Relaxed structures: amorphous Si58N42 at 2.717 g/cm³

A learned potential made each cell by melting and quenching, and DFT then relaxed it at 0 K.

A cell of the glass, at a fixed density (42 N and 58 Si atoms), relaxed in r2SCAN+rVV10:
100
Lattice="11.066 0 0 0 11.066 0 0 0 11.066" pbc="T T T"
N 5.563 8.535 0.015
N 1.898 0.444 0.117
Si 9.784 7.363 0.081
N 8.371 8.34 0.179
Si 8.679 10.056 0.234
Si 5.653 10.238 0.212
N 0.122 8.328 0.303
N 0.852 2.975 0.369
N 3.786 6.397 0.388
Si 5.189 5.413 0.739
N 7.203 10.835 0.778
Si 7.374 1.498 0.883
N 9.212 1.876 0.861
Si 2.196 5.693 0.949
N 6.704 6.262 0.916
Si 2.773 10.263 0.949
Si 1.744 1.821 1.148
N 4.407 10.834 1.241
Si 8.143 5.356 1.397
N 9.679 6.174 1.359
N 9.98 10.423 1.44
N 3.321 2.393 1.54
Si 0.176 9.26 1.812
Si 10.088 0.964 2.164
Si 4.476 1.231 2.17
N 6.143 2.008 2.216
Si 3.3 4.018 2.191
N 4.979 4.536 2.224
N 1.738 9.962 2.325
Si 0.041 6.424 2.42
N 0.751 1.368 2.498
N 7.822 4.316 2.688
N 10.889 8.06 2.959
Si 6.254 3.653 3.063
Si 1.764 0.261 3.454
N 3.531 0.706 3.6
Si 6.848 7.821 3.607
Si 9.081 3.838 3.867
Si 9.063 1.527 4.234
Si 2.139 4.249 4.153
Si 11.044 5.017 4.334
Si 10.098 8.236 4.55
Si 8.064 9.438 4.686
Si 5.02 7.535 4.846
N 3.307 7.968 4.831
N 0.909 0.15 4.95
N 6.237 3.794 4.856
Si 4.427 0.991 5.093
Si 7.075 0.535 5.166
Si 2.923 6.255 5.162
N 4.596 5.91 5.252
Si 11.019 1.52 5.537
Si 7.768 4.317 5.624
Si 0.44 9.668 5.699
Si 3.168 2.972 5.803
Si 7.257 7.504 5.911
Si 4.972 4.417 5.951
Si 2.547 8.936 6.082
N 7.519 5.835 6.508
Si 0.624 5.438 6.709
N 2.192 6.24 6.728
Si 3.825 10.676 6.824
Si 8.49 2.981 7.417
Si 7.464 0.884 7.524
Si 1.63 3.407 7.593
N 5.288 4.665 7.704
Si 10.718 2.1 7.776
Si 2.619 7.535 7.884
Si 10.699 9.496 7.9
Si 6.773 5.565 8.05
Si 7.094 8.465 8.065
Si 2.944 1.313 8.195
Si 10.857 7.068 8.313
Si 5.035 9.446 8.399
N 7.885 4.244 8.682
N 4.369 2.174 8.828
N 4.026 7.99 8.844
Si 8.638 10.213 8.777
Si 4.285 3.918 9.009
Si 5.795 1.21 9.137
N 2.493 4.088 9.084
N 6.913 6.961 9.105
N 1.39 7.264 9.093
N 0.887 9.923 9.105
N 10.817 1.37 9.421
Si 1.236 0.457 9.598
N 9.775 6.555 9.607
Si 9.234 4.936 9.738
N 5.291 10.715 9.658
N 10.623 4.019 9.779
Si 1.293 8.62 10.145
Si 6.957 3.721 10.172
N 5.375 4.429 10.331
N 6.783 2.043 10.385
Si 1.272 4.3 10.369
Si 4.032 7.869 10.591
Si 10.419 2.499 10.703
Si 6.913 7.513 10.811
N 8.236 4.425 11.04
N 2.751 8.912 11.007

A cell of the glass, at a fixed density (42 N and 58 Si atoms), relaxed in r2SCAN+rVV10:
100
Lattice="11.066 0 0 0 11.066 0 0 0 11.066" pbc="T T T"
N 2.703 0.183 0.074
Si 6.445 4.685 0.133
N 8.156 4.723 0.184
Si 5.176 9.243 0.35
N 5.993 6.328 0.46
N 9.753 2.306 0.84
Si 10.607 8.671 0.755
Si 2.613 5.909 0.92
Si 0.036 3.462 0.966
N 6.808 9 1.084
Si 7.997 10.294 1.206
Si 4.399 2.859 1.505
N 5.97 3.662 1.472
N 10.559 5.084 1.501
Si 0.52 6.605 1.633
Si 3.361 0.128 1.675
Si 8.868 5.051 1.67
Si 6.692 7.321 1.735
N 4.121 9.643 1.678
N 9.49 9.633 1.789
N 4.696 1.214 1.966
N 1.193 2.934 2.131
N 7.648 0.637 2.285
Si 8.99 1.824 2.329
N 8.139 6.477 2.348
Si 2.643 4.025 2.413
N 2.112 0.306 2.92
N 8.491 3.613 2.899
Si 6.023 0.782 3.037
Si 6.661 3.654 3.019
N 5.509 7.487 3.034
N 10.331 0.983 3.069
Si 0.929 1.59 3.192
Si 4.604 9.018 3.185
Si 10.035 10.333 3.315
Si 0.278 7.635 3.721
Si 9.138 6.66 3.827
N 0.385 9.431 3.769
N 6.296 2.234 3.948
N 5.544 10.369 3.861
N 3.105 8.82 4.056
N 6.011 4.7 4.246
Si 1.975 10.142 4.165
Si 5.326 6.321 4.386
Si 9.384 4.372 4.519
Si 2.786 4.626 4.555
N 0.989 2.143 4.829
N 3.615 6.169 4.774
Si 0.579 3.844 5.078
Si 8.515 9.981 5.069
N 1.06 7.245 5.242
Si 2.781 7.603 5.271
Si 6.201 3.25 5.357
Si 6.132 10.002 5.48
Si 8.666 7.737 5.703
N 2.311 10.87 5.742
Si 6.349 7.668 5.957
Si 1.828 1.459 6.214
Si 3.433 3.203 6.242
N 5.111 2.683 6.528
Si 8.105 3.682 6.542
Si 10.924 7.04 6.554
N 3.373 8.327 6.72
N 5.074 10.805 6.687
Si 3.437 10.071 6.863
Si 0.434 4.794 7.233
Si 9.061 10.453 7.192
Si 5.38 1.254 7.525
N 1.018 1.644 7.649
Si 2.824 5.074 7.635
Si 8.468 1.622 7.761
N 10.651 10.233 7.827
Si 6.091 7.239 8.141
Si 3.709 7.268 8.304
Si 0.076 8.59 8.258
N 6.899 1.132 8.394
Si 7.029 5.018 8.426
N 3.014 10.318 8.527
Si 0.09 0.674 8.551
Si 7.738 8.899 8.694
N 4.316 1.597 8.834
N 9.716 2.008 9.04
N 3.141 4.185 9.035
Si 10.597 3.705 9.143
Si 2.167 8.897 9.194
Si 4.455 3.189 9.504
N 5.981 4.085 9.611
Si 6.92 10.879 9.6
Si 3.792 0.215 9.743
Si 8.948 5.337 9.792
Si 9.527 7.777 9.834
N 0.072 0.318 10.263
N 5.33 10.607 10.323
N 0.711 3.539 10.445
Si 2.372 4.099 10.542
Si 9.652 1.147 10.616
N 8.218 0.145 10.766
Si 4.488 6.986 10.772
Si 1.227 10.224 10.894
N 3.717 3.021 11.037

A cell of the glass, at a fixed density (42 N and 58 Si atoms), relaxed in r2SCAN+rVV10:
100
Lattice="11.066 0 0 0 11.066 0 0 0 11.066" pbc="T T T"
N 3.946 7.582 0.018
N 2.073 9.532 0.009
N 7.73 10.341 0.095
Si 0.578 10.238 0.307
N 6.189 1.55 0.354
Si 3.632 10.285 0.535
N 1.002 2.209 0.65
N 3.11 0.825 0.866
Si 3.375 4.483 1.14
Si 9.055 7.519 1.327
Si 6.682 7.308 1.421
N 7.777 3.488 1.508
Si 9.506 3.583 1.547
Si 1.412 5.686 1.508
Si 7.463 9.554 1.622
Si 4.366 7.761 1.723
N 0.228 10.838 1.849
N 4.037 9.432 2.019
Si 5.96 1.167 2.086
Si 0.51 1.507 2.167
Si 10.235 5.713 2.229
N 9.03 9.019 2.23
N 3.771 3.229 2.264
Si 3.2 1.633 2.449
N 6.492 10.606 2.545
N 10.07 2.244 2.578
Si 3.26 6.188 2.941
Si 6.912 2.938 2.976
Si 10.368 9.84 2.987
N 4.529 0.855 3.086
Si 4.893 10.275 3.272
N 1.726 1.768 3.403
Si 4.228 4.085 3.698
N 5.953 4.134 3.779
Si 9.383 1.572 4.013
N 9.616 10.935 4.101
N 7.717 1.945 4.191
Si 9.717 5.898 4.486
Si 0.27 8.418 4.541
N 8.505 4.584 4.819
Si 2.027 6.98 4.767
N 4.612 9.739 4.888
Si 1.838 2.786 4.961
Si 6.833 5.071 4.952
N 3.56 3.26 5.099
Si 0.793 4.957 5.212
N 10.063 2.274 5.436
Si 9.13 9.962 5.505
Si 3.887 8.233 5.622
Si 7.126 1.384 5.731
Si 8.801 7.646 5.766
N 5.437 1.328 6.023
Si 8.979 3.488 6.091
Si 5.79 6.806 6.081
N 7.822 10.905 6.212
Si 4.746 10.827 6.314
N 1.391 1.958 6.459
Si 4.612 2.857 6.493
Si 0.259 9.766 6.532
Si 10.876 1.235 6.574
N 7.286 7.456 6.729
N 7.76 2.518 6.858
N 3.217 11.002 7.048
Si 6.008 4.689 7.135
Si 2.522 9.409 7.216
Si 11.05 5.197 7.381
Si 10.589 7.574 7.366
N 9.45 4.404 7.475
N 5.614 9.952 7.563
Si 2.444 1.32 7.671
Si 7.26 10.405 7.775
N 3.664 2.507 7.908
N 9.909 1.396 8.067
Si 8.247 1.967 8.425
Si 7.428 7.643 8.431
Si 8.046 4.74 8.501
N 8.19 9.225 8.648
N 3.197 8.734 8.704
N 7.217 0.666 8.904
Si 4.861 9.207 8.936
N 5.855 7.782 9.125
N 1.574 1.088 9.201
N 8.315 6.313 9.21
Si 1.186 4.438 9.262
Si 10.868 1.109 9.438
Si 3.362 3.446 9.36
Si 9.944 7.052 9.544
N 7.952 3.277 9.592
Si 2.541 8.093 10.163
Si 8.959 9.67 10.167
N 10.49 10.6 10.16
N 4.92 10.325 10.322
Si 6.449 0.196 10.419
Si 0.977 6.392 10.388
Si 5.058 4.577 10.494
Si 5.475 6.879 10.53
Si 2.345 1.788 10.692
Si 10.82 3.03 10.721
N 9.53 8.174 10.831
Si 6.901 3.135 11.057

A cell of the glass, at a fixed density (42 N and 58 Si atoms), relaxed in r2SCAN+rVV10:
100
Lattice="11.066 0 0 0 11.066 0 0 0 11.066" pbc="T T T"
Si 9.774 6.325 0.168
Si 5.094 8.178 0.253
Si 6.249 10.827 0.275
Si 6.977 5.71 0.43
Si 1.26 2.585 0.548
Si 7.724 1.602 0.614
N 2.514 10.113 0.584
Si 1.246 0.146 0.661
N 9.267 0.729 0.832
N 5.523 6.629 0.787
Si 3.441 3.259 0.936
N 1.438 7.722 1.659
N 4.355 8.697 1.788
N 0.098 2.703 1.853
N 9.939 6.414 1.899
Si 2.669 8.942 1.89
N 6.054 10.881 2.005
Si 10.295 1.176 2.119
N 7.254 2.307 2.141
N 7.307 5.589 2.134
N 0.348 10.884 2.141
Si 6.027 6.713 2.466
Si 0.33 6.89 2.715
Si 5.53 9.493 2.822
Si 5.964 1.325 2.859
Si 3.786 2.046 2.947
N 6.712 8.276 2.943
Si 8.762 5.714 2.987
Si 11.03 3.755 3.248
N 9.341 4.138 3.323
Si 8.303 2.784 3.449
N 0.722 5.327 3.477
Si 0.509 9.844 3.543
N 9.423 1.447 3.565
N 2.308 9.508 3.643
N 10.947 8.195 3.815
N 5.589 6.435 4.142
N 4.865 10.102 4.291
Si 3.334 11 4.279
N 8.516 6.775 4.398
Si 6.974 7.572 4.494
N 0.526 2.7 4.574
Si 10.481 1.404 4.928
N 7.493 3.039 4.942
N 2.722 6.55 4.888
N 0.017 10.82 4.875
Si 4.084 3.252 4.993
Si 6.154 1.905 5.122
Si 1.431 5.404 5.091
Si 4.341 5.69 5.091
Si 9.905 7.562 5.115
Si 2.611 8.236 5.33
Si 1.821 3.185 5.67
N 2.864 0.232 5.843
N 6.824 8.719 5.756
Si 5.257 9.475 5.862
N 4.093 8.303 6.19
N 9.535 8.883 6.165
Si 11.023 9.802 6.255
N 9.614 1.843 6.387
Si 8.397 3.157 6.435
N 1.312 8.745 6.353
Si 10.954 6.19 6.663
Si 8.022 9.12 6.959
Si 6.516 0.68 7.121
Si 4.674 6.834 7.135
N 5.236 10.589 7.181
Si 3.675 0.31 7.305
N 7.984 10.803 7.302
Si 9.021 5.18 7.474
Si 9.415 0.659 7.619
N 10.878 10.783 7.624
Si 6.925 6.536 7.784
Si 1.123 7.804 7.889
Si 1.542 2.591 7.951
Si 3.849 2.492 8.216
Si 6.85 2.716 8.166
N 7.609 8.1 8.345
Si 1.097 0.35 8.62
Si 5.296 4.401 8.596
N 2.676 10.672 8.687
Si 3.19 7.171 8.983
N 9.327 1.191 9.242
Si 0.855 3.927 9.662
Si 9.72 4.536 9.696
Si 8.432 2.627 9.785
Si 11.055 8.928 9.784
N 3.955 8.422 10.033
Si 7.877 8.415 10.049
N 9.338 9.388 10.117
Si 3.473 10.091 10.139
N 0.376 10.754 10.192
Si 9.691 0.001 10.412
Si 4.445 1.831 10.388
Si 2.348 5.554 10.445
N 4.791 0.115 10.461
N 8.131 6.856 10.792
Si 5.593 3.819 10.869
N 6.54 9.145 10.915
Si 0.92 7.278 11.062

A cell of the glass, at a fixed density (42 N and 58 Si atoms), relaxed in r2SCAN+rVV10:
100
Lattice="11.066 0 0 0 11.066 0 0 0 11.066" pbc="T T T"
Si 3.525 7.696 0.068
N 6.718 10.708 0.127
Si 10.027 9.526 0.234
Si 5.166 3.839 0.271
N 0.34 5.584 0.34
N 8.626 1.625 0.37
N 6.922 3.726 0.45
N 4.922 8.554 0.747
Si 0.671 7.216 0.825
N 8.879 8.369 0.858
N 11.011 2.888 1.106
N 4.398 0.771 1.172
N 6.841 6.655 1.265
N 2.312 7.46 1.28
N 8.964 4.969 1.411
Si 1.248 1.757 1.451
Si 7.51 2.381 1.501
Si 6.113 0.47 1.554
Si 10.642 4.523 1.569
N 4.611 3.622 1.937
Si 5.648 7.599 2.022
Si 0.231 10.631 2.18
N 10.917 7.378 2.35
Si 4.053 2.005 2.381
Si 7.847 5.843 2.386
Si 9.228 7.824 2.492
N 4.443 6.524 2.592
N 2.355 2.09 2.762
Si 2.946 7.303 2.884
Si 4.93 4.941 3.071
N 10.919 4.702 3.257
N 6.665 5.074 3.39
Si 0.303 6.333 3.631
N 3.155 8.88 3.632
Si 7.401 10.599 3.55
N 1.999 6.285 3.891
Si 6.671 8.477 3.908
Si 9.726 10.249 3.903
Si 8.401 2.487 3.973
Si 1.736 9.664 4.298
Si 4.602 9.567 4.37
Si 4.686 1.033 4.467
Si 2.44 2.189 4.536
N 4.144 4.642 4.57
N 10.039 2.302 4.77
Si 11 3.781 4.765
Si 7.309 4.309 4.836
N 10.451 6.856 4.953
N 1.653 3.662 5.085
Si 2.575 5.16 5.101
Si 6.909 1.11 5.192
Si 10.484 8.489 5.537
N 8.343 5.459 5.578
N 1.176 8.624 5.638
Si 10.345 0.78 5.681
Si 1.637 0.475 5.791
Si 7.562 7.03 5.77
Si 5.222 4.313 5.934
Si 10.02 5.538 6.021
Si 4.857 8.554 6.435
N 2.452 5.922 6.705
Si 5.706 6.395 6.881
Si 2.042 7.693 6.905
N 9.515 0.511 7.264
Si 4.116 2.843 7.298
Si 8.838 8.209 7.317
Si 7.716 0.557 7.389
N 3.387 8.77 7.383
Si 6.689 9.475 7.678
Si 2.149 0.56 8.167
Si 2.781 4.753 8.223
Si 10.491 6.636 8.157
N 0.92 7.607 8.206
N 0.858 10.417 8.726
Si 10.401 0.184 8.812
N 7.25 1.407 8.881
Si 5.93 2.68 8.856
Si 3.877 9.523 8.878
N 1.279 4.051 9.049
Si 6.339 5.477 8.97
N 3.576 0.151 9.149
N 5.578 9.258 9.078
Si 1.181 8.837 9.405
Si 1.357 2.327 9.459
N 10.823 1.655 9.619
Si 10.998 4.992 9.782
N 9.281 10.486 9.942
N 7.749 6.071 9.961
N 2.82 8.742 9.977
N 9.578 3.976 10.098
Si 4.221 5.65 10.068
Si 7.913 0.519 10.319
N 4.892 2.482 10.258
Si 3.779 1.198 10.62
N 0.173 8.418 10.717
Si 6.137 9.163 10.691
Si 9.977 2.464 10.831
Si 8.234 4.693 10.91
N 2.183 1.834 10.989
Si 7.632 7.481 11.024

A cell of the glass, at a fixed density (42 N and 58 Si atoms), relaxed in r2SCAN+rVV10:
100
Lattice="11.066 0 0 0 11.066 0 0 0 11.066" pbc="T T T"
N 0.08 5.442 0.034
N 7.113 8.399 0.039
N 1.258 7.796 0.068
N 4.145 8.263 0.177
N 0.807 10.509 0.328
N 8.701 10.847 0.309
Si 0.11 8.986 0.566
N 4.624 5.707 0.783
Si 5.178 2.331 1.003
Si 0.392 0.88 1.243
Si 7.944 5.283 1.155
Si 3.338 0.929 1.441
Si 4.403 7.263 1.542
N 2.274 4.587 1.617
Si 10.226 5.704 1.563
Si 7.316 7.562 1.599
Si 4.074 4.312 1.729
Si 5.309 10.883 1.897
Si 8.645 -0.001 2.05
N 1.813 1.411 2.122
N 10.249 0.624 2.434
N 5.809 7.677 2.426
Si 10.737 7.967 2.517
Si 6.768 1.432 2.811
N 10.697 4.583 2.845
Si 7.231 3.761 2.858
N 3.429 7.677 2.873
Si 8.667 8.899 2.976
Si 1.364 4.705 3.182
Si 1.849 7.852 3.499
Si 1.809 1.754 3.888
Si 5.041 4.177 3.891
Si 9.263 4.209 3.858
Si 4.875 7.945 3.882
N 1.512 6.217 4.049
Si 10.671 0.877 4.108
N 3.293 0.949 4.45
N 1.862 3.503 4.355
Si 4.89 1.867 4.575
N 2.038 9.153 4.652
N 4.774 9.509 4.738
Si 3.239 10.344 5.065
Si 0.242 6.521 5.226
Si 8.27 9.071 5.233
Si 9.333 2.439 5.261
Si 7.694 5.318 5.402
Si 5.466 6.108 5.354
Si 10.172 10.334 5.706
Si 0.809 8.732 5.915
Si 6.071 9.71 5.859
Si 9.127 6.995 5.952
Si 1.617 3.847 6.117
N 0.355 5.077 6.241
N 1.39 2.133 6.573
Si 7.826 3.429 6.849
N 2.926 10.563 6.792
N 6.084 0.053 6.942
Si 5.357 1.65 6.908
Si 10.75 1.951 6.963
N 10.088 0.329 7.105
N 5.908 8.659 7.234
N 2.629 4.557 7.43
Si 2.433 1.046 7.47
Si 10.434 5.777 7.546
Si 5.006 7.238 7.51
N 3.218 7.438 7.48
Si 2.391 9.027 7.558
N 6.455 2.723 7.694
N 3.838 1.991 7.836
Si 2.24 6.124 8.141
Si 6.476 10.004 8.227
N 10.659 2.819 8.454
Si 3.338 3.485 8.645
Si 9.342 3.985 8.571
N 0.577 6.538 8.57
Si 9.582 10.856 8.661
N 8.106 9.849 8.793
N 1.482 0.851 8.917
N 5.383 6.974 9.242
N 2.377 9.263 9.254
Si 6.135 3.082 9.396
N 4.743 4.189 9.374
Si 0.731 2.283 9.637
N 5.446 9.981 9.571
N 2.027 3.437 9.933
N 2.806 6.098 9.885
Si 4.561 5.707 10.109
Si 1.933 10.729 10.081
Si 0.048 6.968 10.193
Si 5.593 8.408 10.282
Si 9.22 1.265 10.421
N 5.547 1.784 10.387
Si 2.705 7.952 10.353
Si 8.474 9.3 10.438
Si 8.112 3.573 10.515
N 9.939 8.271 10.513
Si 4.984 0.174 10.657
N 3.27 0.263 10.898
N 10.853 1.865 11.018
Si 1.705 4.798 11.018
